Relaxed structures from a DFT study of an O vacancy in a stack of monoclinic HfO2(010) between W(110) electrodes with 5.6 more O per nm²

They can include metastable forms and reference structures, such as a clean host or a free molecule. Learned potentials proposed many of the starting structures, and made any amorphous part.

A periodic cell (Hf56O123W75), relaxed in r2SCAN:
254
Lattice="10.59 0 0 -1.6816 10.0883 0 -0.566 0.2273 30.3975" pbc="T T T"
W 2.95 6.199 -0.001
W 5.68 6.892 0.006
W 10.457 0.092 0.134
W 2.51 0.908 0.051
W 2.664 3.53 0.071
W 0.258 5.52 0.091
W 3.058 8.845 0.075
W 6.394 0.482 2.147
W 9.098 1.156 2.226
W 3.956 2.498 2.236
W 6.649 3.169 2.173
W 9.351 3.834 2.218
W 4.182 5.191 2.204
W 6.883 5.858 2.177
W -1.01 6.542 2.211
W 4.445 7.888 2.153
W 7.151 8.549 2.194
W 1.987 9.884 2.21
W 1.213 1.835 2.273
W 1.45 4.506 2.255
W 1.689 7.191 2.256
W -0.728 9.227 2.256
W 5.157 1.492 4.405
W 7.862 2.154 4.443
W 5.417 4.175 4.431
W 2.963 6.195 4.427
W 5.665 6.86 4.431
W 8.377 7.534 4.45
W 3.221 8.894 4.423
W 5.922 9.549 4.434
W 10.315 0.139 4.476
W 2.425 0.814 4.462
W -0.031 2.835 4.466
W 2.696 3.507 4.453
W 8.13 4.851 4.456
W 0.236 5.514 4.501
W 0.494 8.206 4.469
W 3.902 2.489 6.642
W 2.027 9.893 6.638
W 6.38 0.457 6.684
W 9.103 1.151 6.715
W 1.213 1.826 6.683
W 6.637 3.175 6.66
W 9.341 3.83 6.746
W 1.448 4.504 6.684
W 4.164 5.164 6.669
W 6.902 5.845 6.668
W 1.756 7.211 6.688
W 4.433 7.859 6.677
W 7.154 8.543 6.699
W -0.745 9.194 6.719
W -1.006 6.511 6.76
W 2.418 0.754 8.833
W 5.144 1.545 8.818
W 5.321 4.183 8.79
W 5.583 6.897 8.788
W 0.638 8.232 8.771
W 5.865 9.595 8.834
W 10.343 0.153 8.895
W 7.762 2.128 8.909
W 0.318 5.547 8.945
W 2.859 6.024 8.937
W 0.005 2.852 8.986
W 2.651 3.424 8.992
W 8.028 4.801 8.988
W 8.226 7.491 9.018
W 3.197 8.849 8.992
O -0.475 7.14 10.144
O 4.915 8.315 10.202
O -0.745 4.497 10.321
O 4.731 5.711 10.457
O 8.182 8.944 10.51
O 7.821 0.739 10.604
O 7.818 3.366 10.628
O 5.105 0.841 10.744
O -0.267 1.513 10.655
O 7.69 6.211 10.71
O 2.104 8.458 10.772
O 2.403 0.605 10.854
O 3.165 3.202 10.983
Hf 6.539 2.061 11.592
Hf 1.449 2.184 11.64
Hf 5.979 7.135 11.678
Hf 0.755 7.238 11.771
Hf 9.338 0.098 12.023
Hf 8.445 4.807 12.05
Hf 3.246 4.935 11.977
Hf 2.244 10.085 12.144
O 1.425 3.991 12.635
O 6.676 3.871 12.71
O 6.043 8.909 12.653
O 0.647 8.869 12.885
O -0.668 6.236 12.968
O 4.654 6.304 13.018
O 0.134 1.278 13.146
O 2.036 6.329 13.118
O 5.386 1.272 13.205
O 8.017 1.337 13.161
O 7.259 6.272 13.214
O 2.73 1.333 13.278
O 9.384 3.816 13.534
O 3.323 8.873 13.461
O 8.548 8.925 13.492
O 4.056 3.896 13.57
Hf 0.523 4.9 14.199
Hf 5.816 4.912 14.237
Hf 4.997 9.952 14.175
Hf -0.359 9.993 14.269
Hf 3.255 7.207 14.65
Hf 8.522 7.214 14.637
Hf 9.35 2.128 14.681
Hf 4.067 2.16 14.705
O 0.531 3.173 15.292
O 5.814 3.196 15.339
O -0.353 8.236 15.333
O 5.003 8.222 15.275
O 1.797 5.807 15.646
O 7.939 0.74 15.677
O 2.64 0.751 15.738
O -0.855 5.791 15.722
O 7.091 5.794 15.71
O -0.013 0.748 15.794
O 5.304 0.733 15.783
O 4.443 5.809 15.753
O 2.329 8.243 16.119
O 7.617 8.235 16.136
O 3.161 3.198 16.184
O 8.466 3.184 16.16
Hf 1.419 2.144 16.84
Hf 6.719 2.126 16.826
Hf 0.58 7.178 16.803
Hf 5.881 7.179 16.818
Hf 8.454 4.935 17.244
Hf 3.162 4.941 17.254
Hf 2.325 9.974 17.253
Hf 7.613 9.963 17.265
O 1.405 3.899 17.889
O 6.714 3.879 17.905
O 0.582 8.917 17.903
O 5.865 8.925 17.896
O 0.135 1.266 18.298
O 5.431 1.275 18.294
O -0.712 6.314 18.262
O 1.943 6.33 18.338
O 4.591 6.317 18.277
O 2.781 1.276 18.365
O 8.078 1.266 18.366
O 7.236 6.322 18.363
O 4.058 3.888 18.746
O 9.347 3.879 18.744
O 3.228 8.926 18.745
O 8.509 8.921 18.755
Hf 0.499 4.921 19.403
Hf 5.807 4.921 19.412
Hf -0.324 9.964 19.411
Hf 4.968 9.973 19.418
Hf 4.058 2.143 19.848
Hf 3.22 7.192 19.84
Hf 9.354 2.146 19.861
Hf 8.512 7.187 19.856
O 0.505 3.18 20.485
O 5.797 3.188 20.509
O -0.331 8.229 20.494
O 4.971 8.237 20.499
O 1.789 5.802 20.84
O 2.637 0.734 20.867
O 7.931 0.744 20.894
O -0.854 5.792 20.947
O 4.443 5.805 20.948
O 7.083 5.808 20.876
O -0.015 0.752 20.991
O 5.285 0.753 20.97
O 3.129 3.185 21.303
O 8.433 3.191 21.327
O 2.314 8.241 21.328
O 7.624 8.24 21.362
Hf 1.41 2.116 22.01
Hf 6.709 2.132 22.021
Hf 0.582 7.171 21.993
Hf 5.879 7.2 22.011
Hf 3.157 4.927 22.403
Hf 8.451 4.934 22.442
Hf 2.334 9.972 22.446
Hf 7.608 9.973 22.481
O 1.417 3.868 23.052
O 6.717 3.871 23.1
O 0.578 8.905 23.118
O 5.867 8.926 23.132
O 0.126 1.234 23.544
O 2.779 1.273 23.48
O 5.429 1.266 23.511
O -0.714 6.335 23.462
O 1.955 6.325 23.474
O 4.599 6.338 23.47
O 8.063 1.266 23.567
O 7.245 6.328 23.55
O 4.08 3.892 23.853
O 9.345 3.857 23.877
O 3.236 8.916 23.932
O 8.485 8.909 23.998
Hf 0.508 4.922 24.532
Hf 5.819 4.954 24.563
Hf -0.343 9.901 24.585
Hf 4.943 9.945 24.647
Hf 3.981 2.185 25.002
Hf 3.259 7.159 25.026
Hf 9.279 2.155 25.078
Hf 8.522 7.171 25.115
O 0.398 3.212 25.634
O 5.634 3.308 25.745
O 4.946 8.235 25.791
O -0.381 8.261 25.831
O 1.857 5.767 25.926
O 2.536 0.778 25.951
O 7.143 5.769 26.048
O 7.818 0.771 26.106
O -0.797 5.773 26.066
O 4.496 5.8 26.13
O 5.176 0.893 26.282
O 2.951 3.221 26.354
O 8.206 3.256 26.374
O 2.27 8.309 26.394
O -0.199 0.863 26.501
O 7.501 8.261 26.576
Hf 0.768 7.009 27.14
Hf 6.568 2.341 27.247
Hf 5.952 6.989 27.213
Hf 1.225 2.338 27.285
Hf 2.03 10.006 27.438
Hf 3.488 4.714 27.695
Hf 8.838 4.779 27.709
Hf 7.353 9.955 27.666
O -0.523 3.17 28.294
O 2.424 6.349 28.404
O 2.306 1.047 28.452
O 1.912 3.789 28.502
O -0.246 5.942 28.49
O 7.489 1.058 28.643
O 4.796 3.052 28.556
O 7.648 6.344 28.647
O 1.005 8.57 28.609
O 7.293 3.712 28.714
O 5.054 5.782 28.694
O 5.753 8.459 28.69
O -1.822 9.027 29.023
O 3.369 10.255 29.031
W -0.532 2.994 30.279
W -0.103 8.48 30.337
W 5.439 9.812 30.286
W 4.6 1.778 30.358
W 7.44 2.356 30.385
W 4.827 4.396 30.36
W 7.584 5.047 30.38
W 7.862 7.674 30.369

A periodic cell (Hf56O123W75), relaxed in r2SCAN:
254
Lattice="10.59 0 0 -1.6816 10.0883 0 -0.566 0.2273 30.3975" pbc="T T T"
W 2.492 0.887 0.047
W 5.664 6.858 0.01
W 10.444 0.063 0.133
W 2.651 3.5 0.066
W 0.247 5.494 0.095
W 3.046 8.813 0.074
W 6.377 0.449 2.149
W 9.085 1.126 2.219
W 3.942 2.466 2.234
W 6.63 3.136 2.171
W 9.336 3.805 2.213
W 4.166 5.158 2.207
W 6.868 5.83 2.174
W -1.024 6.512 2.211
W 4.425 7.859 2.156
W 7.135 8.519 2.194
W 1.974 9.857 2.208
W 1.2 1.803 2.27
W 1.437 4.476 2.256
W 1.673 7.159 2.257
W -0.742 9.192 2.255
W 5.143 1.454 4.412
W 7.845 2.124 4.429
W 5.403 4.143 4.432
W 8.112 4.811 4.448
W 2.943 6.164 4.436
W 5.651 6.826 4.433
W 3.2 8.85 4.429
W 5.907 9.518 4.431
W 10.304 0.103 4.474
W 2.421 0.773 4.452
W -0.046 2.796 4.46
W 2.681 3.468 4.454
W 0.215 5.477 4.489
W 8.36 7.5 4.454
W 0.486 8.169 4.461
W 3.9 2.443 6.641
W 6.368 0.433 6.67
W 9.058 1.113 6.7
W 1.207 1.8 6.675
W 6.615 3.139 6.663
W 9.319 3.804 6.729
W 1.44 4.475 6.655
W 4.143 5.128 6.666
W 6.877 5.83 6.669
W -1.004 6.484 6.748
W 1.701 7.139 6.711
W 4.423 7.832 6.671
W 7.135 8.502 6.723
W -0.75 9.16 6.705
W 2.002 9.835 6.656
W 10.292 0.123 8.805
W 2.437 0.727 8.825
W 5.155 1.495 8.835
W 5.293 4.147 8.804
W 5.516 6.832 8.762
W 7.809 2.143 8.917
W 0.063 2.734 8.863
W 7.996 4.837 8.911
W 2.829 5.985 8.915
W 0.54 8.176 8.889
W 3.192 8.784 8.932
W 5.863 9.6 8.934
W 2.665 3.397 8.974
W 8.403 7.423 9.019
W 0.264 5.37 9.075
O 4.923 8.279 10.21
O 7.564 9.025 10.207
O 4.661 5.701 10.469
O -0.772 7.967 10.46
O 7.752 0.85 10.635
O -0.232 1.429 10.607
O 8.188 3.475 10.606
O 7.608 6.265 10.675
O 2.075 8.45 10.701
O 2.399 0.603 10.831
O 5.074 1.073 10.812
O 3.137 3.241 10.949
O -0.297 5.384 10.988
Hf 1.446 2.195 11.609
Hf 6.579 2.209 11.621
Hf 0.636 7.173 11.689
Hf 5.936 7.152 11.708
Hf 9.323 0.134 12
Hf 3.241 4.918 12.048
Hf 8.55 4.994 12.079
Hf 2.259 10.069 12.107
O 6.701 3.991 12.638
O 6.041 8.94 12.644
O 1.5 3.925 12.749
O 0.695 8.856 12.898
O 4.645 6.32 13.043
O 0.153 1.307 13.122
O 8.074 1.369 13.139
O 2.025 6.321 13.093
O 2.78 1.33 13.244
O 5.457 1.302 13.213
O -0.693 6.377 13.212
O 7.254 6.355 13.221
O 3.355 8.892 13.428
O 8.556 8.956 13.434
O 4.121 3.888 13.545
O 9.393 3.872 13.541
Hf 0.538 4.938 14.217
Hf 5.845 4.941 14.245
Hf -0.325 9.991 14.216
Hf 5.018 9.979 14.165
Hf 3.24 7.239 14.632
Hf 4.09 2.154 14.691
Hf 9.38 2.169 14.68
Hf 8.54 7.254 14.657
O 0.522 3.217 15.327
O 5.844 3.216 15.32
O 4.987 8.251 15.278
O -0.378 8.304 15.384
O 2.653 0.774 15.719
O 7.951 0.776 15.664
O 1.803 5.842 15.652
O 4.447 5.831 15.735
O 7.105 5.826 15.712
O -0.002 0.782 15.785
O 5.315 0.755 15.784
O -0.844 5.829 15.792
O 2.318 8.275 16.104
O 7.596 8.283 16.141
O 3.175 3.223 16.156
O 8.471 3.213 16.162
Hf 6.733 2.15 16.821
Hf 1.432 2.156 16.825
Hf 0.577 7.206 16.812
Hf 5.88 7.214 16.811
Hf 3.171 4.958 17.241
Hf 2.332 9.996 17.25
Hf 8.464 4.959 17.255
Hf 7.625 9.996 17.258
O 1.426 3.911 17.893
O 6.717 3.898 17.905
O 0.599 8.937 17.923
O 5.867 8.954 17.898
O 0.148 1.288 18.299
O 5.44 1.294 18.293
O -0.701 6.342 18.299
O 1.951 6.347 18.335
O 4.596 6.336 18.27
O 2.792 1.297 18.36
O 8.086 1.292 18.364
O 7.239 6.345 18.364
O 4.066 3.905 18.739
O 9.359 3.896 18.747
O 3.237 8.942 18.739
O 8.514 8.943 18.754
Hf 0.513 4.933 19.399
Hf 5.812 4.939 19.405
Hf -0.319 9.982 19.409
Hf 4.974 9.991 19.413
Hf 4.065 2.161 19.841
Hf 3.225 7.208 19.833
Hf 9.362 2.162 19.859
Hf 8.52 7.206 19.854
O 0.51 3.195 20.491
O 5.801 3.206 20.509
O -0.334 8.251 20.506
O 4.973 8.253 20.5
O 1.795 5.815 20.84
O 2.642 0.749 20.867
O 7.935 0.756 20.894
O 4.446 5.82 20.946
O 7.087 5.82 20.877
O -0.013 0.768 20.994
O 5.287 0.77 20.971
O -0.848 5.807 20.956
O 3.132 3.198 21.3
O 8.433 3.203 21.325
O 2.314 8.253 21.325
O 7.622 8.253 21.365
Hf 1.414 2.126 22.007
Hf 6.71 2.143 22.015
Hf 0.582 7.181 21.989
Hf 5.88 7.209 22.005
Hf 3.16 4.938 22.398
Hf 8.452 4.947 22.437
Hf 2.336 9.981 22.441
Hf 7.609 9.983 22.476
O 1.422 3.875 23.056
O 6.72 3.877 23.102
O 0.582 8.911 23.121
O 5.868 8.932 23.134
O 0.129 1.24 23.547
O 2.781 1.279 23.48
O 5.433 1.27 23.514
O -0.713 6.344 23.469
O 1.956 6.333 23.475
O 4.601 6.343 23.47
O 8.063 1.273 23.565
O 7.245 6.334 23.551
O 4.083 3.895 23.85
O 9.347 3.863 23.872
O 3.235 8.921 23.933
O 8.483 8.916 24.001
Hf 0.507 4.927 24.526
Hf 5.819 4.955 24.558
Hf -0.344 9.902 24.581
Hf 4.942 9.945 24.642
Hf 3.983 2.186 24.996
Hf 3.257 7.16 25.023
Hf 9.279 2.161 25.067
Hf 8.519 7.174 25.113
O 0.393 3.217 25.635
O 5.631 3.312 25.75
O 4.942 8.237 25.799
O -0.385 8.263 25.836
O 1.854 5.766 25.926
O 2.529 0.784 25.952
O 7.14 5.769 26.045
O 7.816 0.773 26.105
O -0.802 5.773 26.068
O 4.49 5.8 26.13
O 5.169 0.892 26.286
O 2.948 3.221 26.348
O 8.203 3.255 26.368
O 2.262 8.304 26.395
O -0.201 0.862 26.497
O 7.493 8.259 26.582
Hf 0.76 7.002 27.138
Hf 6.567 2.33 27.239
Hf 5.947 6.981 27.209
Hf 1.229 2.329 27.27
Hf 2.02 9.999 27.433
Hf 3.484 4.708 27.689
Hf 8.839 4.767 27.704
Hf 7.356 9.959 27.659
O -0.526 3.151 28.292
O 2.418 6.333 28.405
O 2.287 1.025 28.452
O 1.912 3.771 28.5
O -0.248 5.928 28.491
O 7.468 1.029 28.641
O 4.789 3.032 28.559
O 7.647 6.319 28.645
O 1.003 8.555 28.615
O 7.297 3.688 28.714
O 5.053 5.76 28.691
O 5.759 8.419 28.722
O -1.832 9.004 29.02
O 3.349 10.23 29.032
W -0.537 2.966 30.271
W -0.117 8.453 30.336
W 5.431 9.783 30.293
W 4.589 1.755 30.355
W 7.424 2.324 30.385
W 4.816 4.37 30.358
W 7.571 5.018 30.378
W 2.377 6.401 30.394
W 7.85 7.644 30.356

A periodic cell (Hf56O123W75), relaxed in r2SCAN:
254
Lattice="10.59 0 0 -1.6816 10.0883 0 -0.566 0.2273 30.3975" pbc="T T T"
W 2.954 6.176 0.003
W 5.681 6.867 0.009
W 10.457 0.066 0.137
W 2.51 0.885 0.053
W 2.668 3.5 0.075
W 0.261 5.497 0.097
W 3.055 8.818 0.076
W 6.394 0.454 2.151
W 9.097 1.127 2.229
W 3.957 2.466 2.242
W 6.647 3.141 2.178
W 9.351 3.804 2.22
W 4.183 5.162 2.207
W 6.885 5.829 2.179
W -1.008 6.511 2.216
W 4.447 7.86 2.157
W 7.154 8.52 2.2
W 1.99 9.854 2.216
W 1.214 1.803 2.278
W 1.453 4.477 2.259
W 1.692 7.162 2.261
W -0.725 9.196 2.263
W 5.157 1.454 4.418
W 5.424 4.138 4.438
W 2.968 6.161 4.43
W 5.663 6.826 4.437
W 3.222 8.861 4.436
W 5.92 9.515 4.439
W 10.323 0.1 4.481
W 2.428 0.776 4.473
W 7.864 2.115 4.452
W -0.029 2.795 4.468
W 2.702 3.467 4.457
W 8.131 4.815 4.461
W 0.238 5.477 4.499
W 8.379 7.497 4.453
W 0.5 8.169 4.474
W 6.377 0.413 6.71
W 9.097 1.112 6.699
W 1.216 1.774 6.701
W 3.899 2.45 6.657
W 6.63 3.134 6.664
W 9.341 3.788 6.749
W 1.457 4.447 6.666
W 4.159 5.131 6.674
W 6.899 5.809 6.681
W 1.754 7.169 6.694
W 4.437 7.832 6.698
W 7.157 8.5 6.687
W -0.742 9.151 6.728
W 2.027 9.845 6.668
W -1.001 6.473 6.766
W 5.129 1.518 8.823
W 5.321 4.137 8.83
W 2.924 5.99 8.843
W 5.573 6.867 8.804
W 0.694 8.157 8.824
W 2.416 0.71 8.854
W 7.796 2.079 8.893
W 0.351 5.437 8.921
W 5.922 9.526 8.85
W 8.658 10.149 8.883
W 0.022 2.784 8.986
W 2.64 3.364 9.024
W 7.998 4.762 8.966
W 8.247 7.486 9.021
W 3.155 8.869 9.114
O -0.45 6.953 10.046
O -0.768 4.432 10.286
O 4.926 8.284 10.253
O 4.656 5.7 10.429
O 5.104 0.532 10.647
O 7.81 0.711 10.626
O 7.79 3.322 10.599
O -0.29 1.516 10.666
O 7.693 6.22 10.718
O 8.605 8.873 10.706
O 1.733 8.316 10.837
O 2.247 0.434 10.965
O 3.139 3.191 10.999
Hf 6.446 2.042 11.503
Hf 1.449 2.164 11.646
Hf 5.976 7.131 11.694
Hf -0.292 8.026 11.784
Hf 9.333 0.162 12
Hf 8.429 4.766 12.014
Hf 3.174 4.974 12.028
Hf 2.225 9.959 12.165
O 1.394 3.957 12.633
O 6.66 3.849 12.667
O 6.177 8.887 12.698
O -0.704 6.341 12.909
O 4.661 6.3 13.002
O 5.366 1.253 13.134
O 0.118 1.261 13.18
O 8.033 1.347 13.175
O 2.066 6.239 13.219
O 7.261 6.245 13.22
O 8.831 8.812 13.246
O 0.829 8.855 13.227
O 2.745 1.335 13.278
O 3.453 8.829 13.36
O 4.066 3.896 13.526
O 9.396 3.881 13.517
Hf 0.558 5.004 14.134
Hf 5.816 4.917 14.208
Hf 5.013 9.975 14.164
Hf -0.325 10.07 14.364
Hf 3.213 7.223 14.62
Hf 4.069 2.184 14.684
Hf 9.356 2.198 14.676
Hf 8.514 7.197 14.657
O 0.542 3.235 15.277
O 5.818 3.209 15.315
O 4.97 8.268 15.29
O -0.467 8.32 15.452
O 5.303 0.753 15.744
O 7.938 0.783 15.681
O -0.878 5.835 15.688
O 1.76 5.84 15.709
O 4.425 5.834 15.718
O 7.078 5.823 15.71
O -0.028 0.808 15.801
O 2.646 0.808 15.768
O 7.551 8.309 16.035
O 2.282 8.3 16.072
O 3.165 3.241 16.164
O 8.457 3.229 16.152
Hf 6.719 2.148 16.813
Hf 1.411 2.217 16.841
Hf 0.568 7.22 16.81
Hf 5.857 7.213 16.788
Hf 3.156 4.985 17.24
Hf 8.446 4.961 17.248
Hf 2.332 10 17.255
Hf 7.605 9.993 17.258
O 1.414 3.933 17.905
O 6.715 3.902 17.898
O 0.621 8.943 17.939
O 5.883 8.941 17.904
O 0.137 1.295 18.298
O 5.435 1.293 18.275
O -0.716 6.332 18.253
O 4.585 6.342 18.257
O 2.784 1.311 18.364
O 8.079 1.29 18.359
O 1.938 6.364 18.355
O 7.232 6.352 18.351
O 4.058 3.915 18.736
O 9.347 3.9 18.738
O 3.249 8.94 18.726
O 8.527 8.932 18.716
Hf 5.801 4.945 19.399
Hf 0.496 4.95 19.41
Hf -0.321 9.994 19.406
Hf 4.971 9.991 19.412
Hf 4.056 2.172 19.841
Hf 3.216 7.214 19.839
Hf 8.506 7.213 19.849
Hf 9.355 2.167 19.858
O 0.5 3.204 20.489
O 5.797 3.211 20.5
O -0.345 8.255 20.498
O 4.966 8.259 20.502
O 1.783 5.82 20.849
O 2.634 0.755 20.867
O 7.929 0.762 20.889
O -0.862 5.816 20.941
O 4.437 5.825 20.941
O 7.078 5.827 20.869
O -0.02 0.772 20.988
O 5.282 0.775 20.96
O 3.125 3.204 21.299
O 8.427 3.209 21.322
O 2.304 8.263 21.318
O 7.613 8.263 21.349
Hf 1.408 2.131 22.008
Hf 6.704 2.147 22.013
Hf 0.574 7.191 21.991
Hf 5.875 7.212 22.005
Hf 3.153 4.943 22.402
Hf 8.445 4.949 22.438
Hf 2.331 9.99 22.442
Hf 7.604 9.988 22.478
O 1.417 3.879 23.056
O 6.713 3.883 23.096
O 0.577 8.919 23.119
O 5.866 8.936 23.131
O 0.123 1.243 23.543
O 2.776 1.286 23.479
O 5.428 1.274 23.506
O -0.718 6.344 23.461
O 1.95 6.34 23.473
O 4.595 6.346 23.466
O 7.24 6.339 23.545
O 8.059 1.278 23.562
O 4.077 3.899 23.851
O 9.339 3.866 23.873
O 3.231 8.925 23.929
O 8.48 8.916 23.996
Hf 0.501 4.93 24.529
Hf 5.813 4.959 24.56
Hf -0.349 9.907 24.586
Hf 4.939 9.949 24.644
Hf 3.98 2.19 24.999
Hf 3.254 7.165 25.024
Hf 9.274 2.162 25.073
Hf 8.516 7.176 25.115
O 0.389 3.219 25.636
O 5.632 3.312 25.747
O 4.943 8.237 25.789
O -0.385 8.264 25.831
O 2.533 0.783 25.95
O 1.85 5.771 25.922
O 7.136 5.773 26.04
O 7.817 0.771 26.104
O -0.805 5.776 26.07
O 4.487 5.802 26.131
O 5.17 0.893 26.282
O 2.946 3.225 26.349
O 8.202 3.257 26.375
O 2.264 8.308 26.396
O -0.2 0.861 26.493
O 7.496 8.259 26.58
Hf 0.764 7.004 27.141
Hf 6.564 2.334 27.245
Hf 5.946 6.984 27.211
Hf 1.226 2.333 27.276
Hf 2.023 10.002 27.438
Hf 3.489 4.707 27.697
Hf 8.844 4.766 27.713
Hf 7.357 9.955 27.666
O -0.521 3.153 28.298
O 2.424 6.333 28.405
O 2.288 1.028 28.451
O 1.919 3.769 28.506
O -0.239 5.925 28.494
O 7.479 1.039 28.642
O 4.798 3.029 28.557
O 7.653 6.325 28.649
O 1.006 8.556 28.612
O 7.299 3.693 28.719
O 5.061 5.76 28.693
O 5.743 8.439 28.696
O -1.824 9.006 29.023
O 3.357 10.234 29.033
W -0.53 2.968 30.284
W -0.103 8.456 30.34
W 5.447 9.785 30.29
W 4.604 1.753 30.364
W 7.441 2.33 30.386
W 4.829 4.37 30.362
W 7.584 5.023 30.384
W 7.863 7.649 30.369
